Relaxed point defects in As8S9 (P2/c)

Each is one defect in a periodic cell, named by the atoms that it adds and removes. Nearby atoms may have rearranged, and its site needn't be the most stable one. Unless it was free, the lattice is the bulk crystal's, which may come from another functional.

One interstitial Fe atom (As32FeS36, charge +2, atomic moments summing to 3.7 μB), loosely relaxed in r2SCAN+rVV10:
69
Lattice="7.829 0 8.9054 1.9837 9.7436 -8.9626 -1.9837 9.7436 8.9626" pbc="T T T"
As 1.314 12.108 -4.908
S 2.531 6.414 -3.296
As 4.204 9.965 -2.875
S 0.543 8.874 -2.365
As 6.432 10.08 -1.629
S 2.964 11.376 -1.647
As 1.934 5.597 -1.284
As 1.608 15.744 -1.046
As 4.326 12.908 -0.743
As 0.367 7.549 -0.555
S 3.817 8.135 -0.134
S 5.867 11.464 0.051
As 5.358 6.631 0.558
S 1.564 2.966 1.187
Fe 2.03 15.318 1.399
S 6.743 8.119 1.524
S 1.728 12.818 1.485
As 3.294 9.479 1.601
S -0.316 5.491 2.07
S 4.352 15.145 2.13
S -0.256 15.2 2.239
S 4.439 5.481 2.265
S -0.46 10.548 2.385
S 9.189 10.585 2.351
S 2.081 17.591 2.717
As 5.539 9.507 2.815
S 2.099 8.119 2.937
As 1.062 4.042 3.091
S 7.293 13.133 3.24
As 1.027 13.703 3.479
As 3.498 6.673 3.943
As 3.533 16.331 3.969
As -0.826 11.973 4.088
S 2.724 1.473 4.268
S 2.912 11.358 4.363
S 4.968 17.921 4.536
S 5.045 8.19 4.587
As 4.25 3.042 4.867
As 8.475 7.401 4.859
As 4.427 12.894 5.042
As 6.802 5.619 5.764
As 6.748 15.456 5.831
S 5.648 1.648 5.942
S 0.557 6.408 5.915
S 5.858 11.436 6
As 2.434 9.998 6.105
S 3.275 4.271 6.5
S 3.442 14.036 6.73
S 8.235 4.193 6.752
S 8.068 14.149 7.113
As 4.687 10.042 7.311
S 1.188 11.342 7.41
S 6.085 16.716 7.574
S 6.256 6.646 7.678
As 7.932 17.804 8.172
As 2.515 12.858 8.422
S 1.934 8.105 8.729
S 4.118 11.376 9.063
As 3.473 6.578 9.414
As 7.425 2.107 9.471
As 7.653 11.873 9.516
As 6.065 13.803 10.084
As 5.921 4.126 10.171
S 4.783 8.017 10.517
As 1.305 9.397 10.46
As 3.53 9.457 11.704
S 5.306 13.102 12.07
As 6.599 7.294 13.782
S 6.358 9.045 15.175

One interstitial Fe atom (As32FeS36), loosely relaxed in r2SCAN+rVV10:
69
Lattice="7.829 0 8.9054 1.9837 9.7436 -8.9626 -1.9837 9.7436 8.9626" pbc="T T T"
As 1.295 12.129 -4.922
S 2.652 6.627 -3.296
As 4.281 9.981 -2.955
S 0.622 4.223 -2.318
As 6.495 10.116 -1.69
S 3.008 11.36 -1.701
As 2.052 5.666 -1.357
As 4.316 12.914 -0.762
As 1.531 15.726 -0.702
As 0.377 7.501 -0.559
S 3.852 8.17 -0.134
S 5.886 11.482 0.016
As -0.063 12.014 0.514
As 5.35 6.623 0.575
S 1.557 3.083 1.202
S 1.794 12.999 1.54
Fe 1.934 15.264 1.541
S 6.74 8.095 1.567
As 3.314 9.522 1.591
S 4.177 15.041 1.866
S -0.38 5.551 2.146
S -0.396 10.512 2.13
S 4.394 5.488 2.27
S 9.221 10.631 2.315
S -0.187 15.173 2.318
S 1.999 17.418 2.462
As 5.538 9.494 2.843
S 2.089 8.166 2.908
As 1.028 4.112 3.13
S 7.26 13.13 3.239
As 0.998 13.668 3.573
As 3.229 15.948 3.694
As 3.436 6.687 3.936
As -0.811 11.757 3.952
S 2.789 1.54 4.232
S 2.929 11.337 4.356
S 4.816 17.761 4.543
S 5.014 8.166 4.598
As 4.305 3.106 4.865
As 8.565 7.522 4.854
As 4.436 12.884 5.041
As 6.958 5.619 5.654
S 5.708 1.718 5.924
As 6.74 15.523 5.91
S 5.834 11.403 6.022
As 2.404 9.994 6.098
S 0.502 6.423 6.154
S 3.297 4.299 6.501
S 8.337 8.911 6.598
S 3.459 14.025 6.731
S 8.01 14.195 7.2
As 4.64 10.002 7.321
S 1.177 11.372 7.38
S 6.334 6.521 7.61
S 6.007 16.748 7.642
As 7.852 17.791 8.326
As 2.544 12.827 8.42
S 1.983 8.168 8.674
S 4.095 11.321 9.065
As 3.47 6.619 9.356
As 7.439 2.196 9.463
As 6.109 13.808 10.1
As 5.896 4.172 10.194
As 1.306 9.337 10.446
S 4.765 7.942 10.589
As 3.466 9.32 11.866
S 5.307 12.938 12.001
As 6.639 7.364 13.982
S 6.333 9.106 15.382

One interstitial Fe atom (As32FeS36, charge -2), relaxed in r2SCAN+rVV10:
69
Lattice="7.829 0 8.9054 1.9837 9.7436 -8.9626 -1.9837 9.7436 8.9626" pbc="T T T"
S 1.484 10.565 -6.609
As 1.22 12.044 -4.936
S 2.62 6.47 -3.225
As 4.294 10.013 -2.914
S 0.604 8.92 -2.321
S 0.526 13.996 -2.196
As 6.538 10.008 -1.693
S 3.091 11.391 -1.601
As 1.963 5.63 -1.254
As 1.957 15.5 -1.264
As 4.451 12.876 -0.592
As 0.376 7.571 -0.538
As 0.255 17.32 -0.529
S 3.822 8.175 -0.103
S 5.99 11.343 0.052
As 5.369 6.655 0.536
S 1.575 12.881 1.19
S 1.611 3.141 1.307
S 6.743 8.127 1.539
As 3.299 9.509 1.668
S -0.451 5.528 2.15
S 4.458 5.485 2.246
S -0.437 10.543 2.247
S 4.555 15.199 2.294
S 2.065 17.709 2.795
S 2.114 8.096 2.948
As 5.56 9.526 2.862
S 7.22 12.996 3.088
As 0.941 4.119 3.21
As 1.003 13.803 3.151
As 3.535 6.656 3.946
As 3.495 16.347 3.886
As -0.612 11.956 3.985
S 2.828 1.584 4.303
S 2.834 11.354 4.384
S 5.079 17.84 4.509
S 5.042 8.195 4.604
As 8.602 7.468 4.886
As 4.322 3.125 4.994
As 4.554 12.775 4.997
As 6.886 5.686 5.72
S 0.555 6.611 5.702
As 6.853 15.349 5.722
S 5.983 11.439 5.856
S 5.737 1.682 5.995
As 2.002 10.086 6.132
S 8.285 4.242 6.721
S 3.38 4.312 6.671
S 3.672 13.987 6.816
S 1.019 11.689 7.358
As 4.119 9.579 7.471
S 6.288 6.67 7.641
S 6.22 16.299 7.663
S 1.3 8.508 8.427
As 2.578 12.897 8.41
S 3.947 11.118 9.061
As 7.515 11.914 9.375
As 7.58 2.15 9.463
As 3.413 6.729 9.549
Fe 3.134 8.981 9.622
As 5.947 4.072 10.095
As 5.857 13.764 10.189
S 5.086 8.072 10.4
As 0.973 9.565 10.359
S 7.327 15.196 11.09
As 3.879 9.435 11.81
S 5.291 12.87 12.166
As 6.462 7.486 13.847
S 6.212 8.932 15.544

One interstitial Fe atom (As32FeS36, charge -1, atomic moments summing to 1.2 μB), loosely relaxed in r2SCAN+rVV10:
69
Lattice="7.829 0 8.9054 1.9837 9.7436 -8.9626 -1.9837 9.7436 8.9626" pbc="T T T"
S 1.473 10.557 -6.6
As 1.251 12.022 -4.916
S 2.634 6.499 -3.24
As 4.295 10.031 -2.904
S 0.565 8.899 -2.309
S 0.511 4.212 -2.223
S 0.515 14.024 -2.2
As 6.532 10.028 -1.668
S 3.063 11.387 -1.592
As 1.988 5.622 -1.282
As 1.983 15.476 -1.26
As 4.416 12.864 -0.57
As 0.365 7.526 -0.538
As 0.313 17.334 -0.51
S 3.803 8.159 -0.141
S 5.966 11.344 0.083
As 5.331 6.623 0.497
S 1.545 12.942 1.203
S 1.588 3.13 1.292
S 6.726 8.088 1.487
As 3.285 9.493 1.616
S 4.414 5.438 2.192
S -0.447 10.552 2.241
S 4.55 15.307 2.204
As 5.545 9.466 2.806
S 2.033 17.777 2.793
S 2.094 8.101 2.918
As 0.945 4.096 3.208
S 7.217 12.966 3.175
As 0.929 13.842 3.166
As 3.451 16.387 3.839
As 3.488 6.611 3.885
As -0.682 11.961 3.969
S 2.839 1.614 4.321
S 2.734 11.387 4.312
S 5.034 8.117 4.542
S 5.001 17.835 4.621
As 8.597 7.464 4.882
As 4.316 3.166 5.029
As 4.337 12.826 4.959
As 6.917 5.644 5.699
S 0.58 6.6 5.711
As 6.862 15.416 5.727
S 5.703 11.286 5.87
S 5.728 1.722 6.036
As 2.075 10.037 6.116
S 3.348 4.324 6.71
S 3.61 13.988 6.767
As 4.425 9.844 7.119
S 1.085 11.616 7.377
S 6.299 6.602 7.625
S 6.264 16.348 7.682
As 2.631 12.814 8.44
S 1.548 8.449 8.452
S 4.033 11.031 8.984
As 7.514 11.936 9.381
As 7.54 2.15 9.477
As 3.62 6.736 9.556
Fe 3.195 9.037 9.898
As 5.897 4.045 10.162
As 5.834 13.772 10.164
As 0.959 9.567 10.325
S 5.168 8.12 10.507
S 7.339 5.496 11.105
S 7.264 15.228 11.091
As 3.986 9.436 12.042
S 5.222 12.843 12.109
As 6.513 7.532 13.873
S 6.295 8.969 15.583

One interstitial Fe atom (As32FeS36, charge +1, atomic moments summing to 3 μB), loosely relaxed in r2SCAN+rVV10:
69
Lattice="7.829 0 8.9054 1.9837 9.7436 -8.9626 -1.9837 9.7436 8.9626" pbc="T T T"
As 1.295 12.128 -4.927
S 2.565 6.499 -3.269
As 4.219 9.958 -2.893
S 0.527 8.916 -2.345
As 6.45 10.065 -1.649
S 2.975 11.352 -1.644
As 1.949 5.646 -1.283
As 1.733 15.779 -0.959
As 4.319 12.886 -0.717
As 0.35 7.57 -0.553
S 3.845 8.126 -0.13
S 5.881 11.439 0.047
As 5.376 6.615 0.573
S 1.573 2.994 1.186
Fe 1.881 15.312 1.449
S 1.693 12.773 1.515
S 6.755 8.101 1.551
As 3.304 9.485 1.587
S 4.242 15.13 2.024
S -0.337 5.516 2.056
S 4.44 5.474 2.277
S 9.206 10.595 2.342
S -0.294 15.153 2.366
S 2.067 17.657 2.618
As 5.538 9.495 2.822
S 2.109 8.128 2.928
As 1.041 4.075 3.082
S 7.276 13.143 3.204
As 0.996 13.59 3.529
As 3.384 16.252 3.83
As 3.484 6.666 3.949
As -0.873 11.884 4.069
S 2.737 1.487 4.27
S 2.953 11.341 4.343
S 4.907 17.777 4.518
S 5.035 8.182 4.595
As 4.253 3.055 4.896
As 8.512 7.457 4.866
As 4.441 12.913 5.021
As 6.847 5.637 5.727
S 5.661 1.65 5.942
S 0.568 6.477 5.912
As 6.813 15.424 5.902
S 5.857 11.464 6.013
As 2.442 10.001 6.086
S 3.274 4.266 6.534
S 8.285 4.223 6.722
S 3.444 14.055 6.701
S 8.194 14.18 7.162
As 4.674 10.067 7.321
S 1.186 11.375 7.35
S 6.267 6.639 7.647
S 6.12 16.67 7.635
As 7.978 17.772 8.184
As 2.512 12.874 8.388
S 1.978 8.236 8.711
S 4.095 11.393 9.062
As 3.403 6.607 9.366
As 7.442 2.121 9.463
As 7.641 11.883 9.495
As 5.922 4.132 10.141
As 6.054 13.797 10.132
S 4.787 7.944 10.515
As 1.396 9.478 10.487
S 7.304 10.515 11.228
As 3.587 9.356 11.783
S 5.253 13.016 12.07
As 6.591 7.315 13.816
S 6.323 9.069 15.198

One interstitial Fe atom (As32FeS36, charge +3, atomic moments summing to 4.3 μB), loosely relaxed in r2SCAN+rVV10:
69
Lattice="7.829 0 8.9054 1.9837 9.7436 -8.9626 -1.9837 9.7436 8.9626" pbc="T T T"
As 1.333 12.235 -4.902
S 2.512 6.342 -3.293
As 4.211 10.018 -2.888
S 2.942 11.43 -1.685
As 6.411 10.13 -1.596
As 1.911 5.616 -1.253
As 1.567 15.712 -1.081
As 4.289 12.973 -0.761
As 0.363 7.61 -0.6
S 3.811 8.153 -0.146
S 5.822 11.536 0.072
As 5.341 6.631 0.54
S 1.627 2.92 1.173
Fe 2.114 15.16 1.308
S 6.727 8.107 1.534
S 1.73 12.736 1.471
As 3.293 9.484 1.604
S -0.249 5.534 1.967
S 4.385 5.472 2.227
S 4.37 15.136 2.19
S -0.167 15.18 2.217
S -0.504 10.55 2.414
S 9.222 10.587 2.486
S 2.067 17.586 2.664
As 5.529 9.492 2.831
S 2.078 8.132 2.931
As 1.125 4.105 3.006
S 7.307 13.226 3.219
As 1.069 13.649 3.463
As 3.46 6.662 3.922
As 3.484 16.374 3.968
As -0.818 11.989 4.107
S 2.758 1.538 4.267
S 2.908 11.326 4.367
S 4.914 17.967 4.548
S 5.026 8.15 4.584
As 4.29 3.086 4.892
As 8.437 7.282 4.854
As 4.423 12.869 5.029
As 6.691 15.516 5.832
As 6.765 5.542 5.857
S 0.523 6.361 5.894
S 5.658 1.679 5.986
S 5.864 11.423 5.981
As 2.45 9.964 6.115
S 8.347 8.857 6.444
S 3.292 4.326 6.513
S 3.463 14.017 6.728
S 8.207 4.156 6.874
S 7.978 14.158 7.096
As 4.71 10.026 7.306
S 1.218 11.317 7.421
S 6.046 16.772 7.578
S 6.236 6.666 7.723
As 7.93 17.797 8.158
As 2.563 12.827 8.422
S 1.959 8.063 8.711
S 4.165 11.355 9.066
As 3.488 6.575 9.458
As 7.626 11.835 9.521
As 7.476 2.025 9.555
As 5.999 4.112 10.136
As 6.101 13.811 10.092
As 1.289 9.375 10.415
S 4.771 8.026 10.566
As 3.482 9.482 11.704
S 5.335 13.155 12.09
As 6.578 7.299 13.78
S 6.381 9.047 15.171

One interstitial Fe atom (As32FeS36, charge +4), loosely relaxed in r2SCAN+rVV10:
69
Lattice="7.829 0 8.9054 1.9837 9.7436 -8.9626 -1.9837 9.7436 8.9626" pbc="T T T"
As 1.136 12.633 -4.778
S 2.458 5.933 -3.293
As 4.384 9.535 -2.822
S 0.823 8.738 -2.594
S 2.997 10.997 -1.85
As 6.511 9.887 -1.466
As 1.878 14.946 -1.315
As 1.864 5.489 -1.18
As 4.162 12.599 -0.792
As 0.743 7.734 -0.614
As 1.409 17.362 -0.538
S 3.901 8.095 -0.048
S 5.808 11.347 0.092
As 5.492 6.692 0.778
S 1.487 2.664 1.24
S 1.237 12.422 1.165
S 4.141 15.27 1.548
As 3.298 9.567 1.574
S 6.741 8.274 1.768
S 0.185 5.629 1.928
S 1.976 17.626 2.172
S 4.434 5.593 2.45
S 8.766 10.89 2.713
S 2.039 8.308 2.95
As 5.449 9.696 2.917
As 0.853 13.758 2.927
As 1.226 3.977 3.056
S 7.329 13.907 3.217
As 2.863 15.811 3.2
As 3.356 6.825 4.017
S 3.29 12.003 4.201
S 4.799 17.47 4.165
S 2.918 1.081 4.257
As -0.78 12.22 4.316
S 4.942 8.322 4.668
As 8.542 7.065 4.784
As 4.339 2.813 4.967
As 4.928 13.006 5.376
S 0.323 5.793 5.526
As 2.178 10.606 5.57
As 6.67 5.68 5.893
S 5.735 1.453 6.114
S 5.834 11.155 6.296
S 3.141 3.988 6.446
S -0.499 8.838 6.477
As 6.646 16.175 6.564
As 4.186 9.792 6.941
S 1.114 11.923 7.069
S 3.93 14.091 7.096
S 7.864 4.288 7.164
S 7.603 14.271 7.279
S 6.361 7.213 7.646
S 6.921 17.417 8.349
As 2.53 12.977 8.446
S 1.952 8.045 8.589
As 4.701 6.228 8.979
S 3.73 11.012 9.012
As 7.23 2.028 9.681
As 1.727 9.946 9.684
As 7.034 11.536 9.793
As 6.25 4.443 10.171
As 5.607 13.666 10.34
S 4.621 7.845 10.397
Fe 2.267 7.859 10.777
S 7.242 15.11 10.813
S 6.921 10.517 11.793
As 2.953 9.693 12.293
S 5.184 13.235 12.508
As 6.567 7.331 13.953

One interstitial Cl atom (As32ClS36, charge -1), loosely relaxed in r2SCAN+rVV10:
69
Lattice="7.829 0 8.9054 1.9837 9.7436 -8.9626 -1.9837 9.7436 8.9626" pbc="T T T"
S 1.628 10.576 -6.656
As 1.472 11.959 -4.876
S 2.556 6.562 -3.33
As 4.366 10.023 -2.879
S 0.5 4.253 -2.224
As 6.674 10.029 -1.782
S 3.227 11.387 -1.521
As 1.981 5.692 -1.34
As 1.922 15.411 -1.235
As 4.648 12.864 -0.552
As 0.36 7.566 -0.517
As 0.272 17.297 -0.515
S 3.843 8.127 -0.157
S 6.199 11.278 -0.015
As 5.34 6.573 0.507
S 1.471 12.733 1.033
S 1.559 3.296 1.264
S 6.732 8.008 1.526
As 3.261 9.423 1.622
S -0.405 15.25 2.041
S 4.426 5.394 2.207
Cl 4.402 12.225 2.194
S 4.46 15.321 2.247
As 5.536 9.412 2.837
S 2.069 7.984 2.906
As 1.028 13.785 2.965
S 2.115 17.917 2.986
As 0.98 4.159 3.241
S 7.335 12.782 3.389
As 3.471 6.538 3.905
As -0.672 12.068 3.922
As 3.548 16.461 3.947
S 2.859 1.607 4.314
S 2.607 11.267 4.4
S 5.102 17.984 4.543
S 4.961 8.088 4.598
As 4.427 3.124 4.91
As 8.473 7.505 4.893
As 4.168 12.843 4.947
As 6.884 15.392 5.672
S 5.868 1.664 5.839
As 6.845 5.662 5.754
S 0.606 6.554 5.781
S 5.588 11.357 5.921
As 2.117 10.021 6.169
S 3.541 4.261 6.625
S 8.325 8.945 6.616
S 3.258 13.99 6.704
S 8.311 13.987 6.691
As 4.424 10.001 7.273
S 0.961 11.407 7.514
S 6.238 16.336 7.602
S 6.288 6.6 7.719
As 2.386 12.87 8.445
S 1.752 8.208 8.845
S 3.958 11.354 9.027
As 7.333 11.897 9.329
As 7.509 2.275 9.491
As 3.332 6.728 9.483
As 5.848 13.872 10.114
As 5.799 4.023 10.385
S 4.757 8.197 10.406
As 1.289 9.551 10.6
S 7.197 10.573 11.153
S 7.236 5.509 11.267
As 3.576 9.569 11.734
S 5.274 13.07 12.119
As 6.569 7.499 13.867
S 6.342 8.922 15.588

One interstitial Cl atom (As32ClS36, charge +1), loosely relaxed in r2SCAN+rVV10:
69
Lattice="7.829 0 8.9054 1.9837 9.7436 -8.9626 -1.9837 9.7436 8.9626" pbc="T T T"
S 1.442 10.571 -6.386
As 1.366 12.209 -4.845
S 2.472 6.041 -3.369
As 4.331 9.897 -2.82
As 6.564 9.994 -1.601
S 3.053 11.229 -1.545
As 1.879 5.379 -1.32
As 1.874 15.423 -1.231
As 0.322 7.558 -1.057
As 0.365 17.454 -0.619
As 4.362 12.765 -0.542
S 3.838 8.064 -0.075
S 5.957 11.308 0.135
As 5.4 6.559 0.569
Cl 0.213 8.929 0.581
S 1.588 2.922 1.22
S 1.464 12.581 1.185
S 6.801 8.045 1.536
As 3.367 9.416 1.683
S -0.321 5.479 1.945
S -0.108 15.355 2.028
S 4.464 15.217 2.247
S 4.487 5.407 2.289
As 5.621 9.424 2.853
S 2.185 8.053 3.038
As 1.197 13.807 3.033
S 2.068 17.815 2.957
As 1.084 4.125 3.057
S 7.323 13.15 3.247
As 3.511 16.388 3.939
As 3.565 6.578 3.998
As -0.621 12.385 4.201
S 2.82 11.288 4.342
S 2.776 1.504 4.377
S 5.13 8.088 4.619
S 5.008 17.934 4.599
As 8.43 7.021 4.672
As 4.263 3.055 5.037
As 4.333 12.839 4.983
S 0.526 6.319 5.676
As 6.635 5.544 5.833
As 6.753 15.377 5.82
S 5.727 1.65 6.02
S 5.723 11.41 6.038
S 8.427 8.815 6.054
As 2.292 9.981 6.113
S -1.409 8.888 6.443
S 3.355 14.031 6.65
S 3.288 4.211 6.725
S 8.144 13.994 6.916
S 7.972 4.119 7.017
As 4.517 10.063 7.372
S 1.056 11.37 7.371
S 6.106 6.818 7.637
S 6.246 16.533 7.681
As 2.399 12.888 8.347
S 1.819 8.15 8.845
S 3.934 11.414 9.089
As 3.383 6.676 9.536
As 7.46 1.98 9.57
As 7.197 11.979 9.599
As 5.944 4.02 10.142
As 5.958 14.128 10.298
S 4.717 8.189 10.532
As 1.241 9.467 10.588
S 6.955 10.825 11.544
As 3.473 9.55 11.812
S 5.39 13.522 12.4
As 6.501 7.293 13.769

One interstitial Cl atom (As32ClS36, atomic moments summing to 0.6 μB), loosely relaxed in r2SCAN+rVV10:
69
Lattice="7.829 0 8.9054 1.9837 9.7436 -8.9626 -1.9837 9.7436 8.9626" pbc="T T T"
As 1.357 12.244 -4.822
S 2.421 5.803 -3.535
As 4.316 9.935 -2.88
S 0.792 8.599 -2.83
As 6.517 10.036 -1.61
S 3.027 11.274 -1.626
As 1.929 5.205 -1.437
As 1.868 15.444 -1.218
As 0.668 7.501 -0.856
As 0.422 17.547 -0.704
As 4.327 12.819 -0.625
S 3.866 8.118 -0.156
Cl 0.081 9.624 0.078
S 5.911 11.376 0.106
As 5.419 6.622 0.538
S 1.464 12.645 1.119
S 1.599 2.838 1.218
S 6.756 8.132 1.554
As 3.313 9.482 1.569
S -0.229 5.471 1.898
S -0.06 15.479 1.908
S 4.437 5.475 2.221
S 4.565 15.244 2.242
S 9.215 10.574 2.582
As 5.522 9.496 2.841
S 2.072 8.132 2.873
As 1.236 13.937 2.929
S 2.138 17.841 2.891
As 1.117 4.077 3.032
S 7.359 13.242 3.242
As 3.448 6.659 3.885
As 3.546 16.403 3.908
As -0.534 12.564 4.22
S 2.816 1.541 4.328
S 2.867 11.336 4.32
S 5.006 8.137 4.581
S 5.037 17.958 4.576
As 8.391 6.899 4.664
As 4.307 3.091 5.004
As 4.415 12.827 5.012
S 0.505 6.263 5.657
As 6.749 15.438 5.86
S 5.721 1.655 6.016
As 6.632 5.534 5.98
S 5.8 11.368 6.037
As 2.362 9.986 6.069
S -1.345 8.929 6.327
S 3.291 4.259 6.666
S 3.423 14.015 6.668
S 7.939 3.996 6.999
S 8.088 14.035 6.99
S 1.115 11.352 7.342
As 4.569 10.026 7.354
S 6.264 16.667 7.68
S 6.364 6.851 7.764
As 2.432 12.879 8.356
S 1.946 8.121 8.806
S 3.986 11.391 9.065
As 3.53 6.676 9.531
As 7.441 1.951 9.61
As 7.157 12.033 9.699
As 5.992 4.056 10.115
As 5.963 14.252 10.32
S 4.825 8.222 10.536
As 1.336 9.467 10.518
S 7.029 10.915 11.67
As 3.539 9.567 11.787
S 5.453 13.688 12.429
As 6.512 7.269 13.719
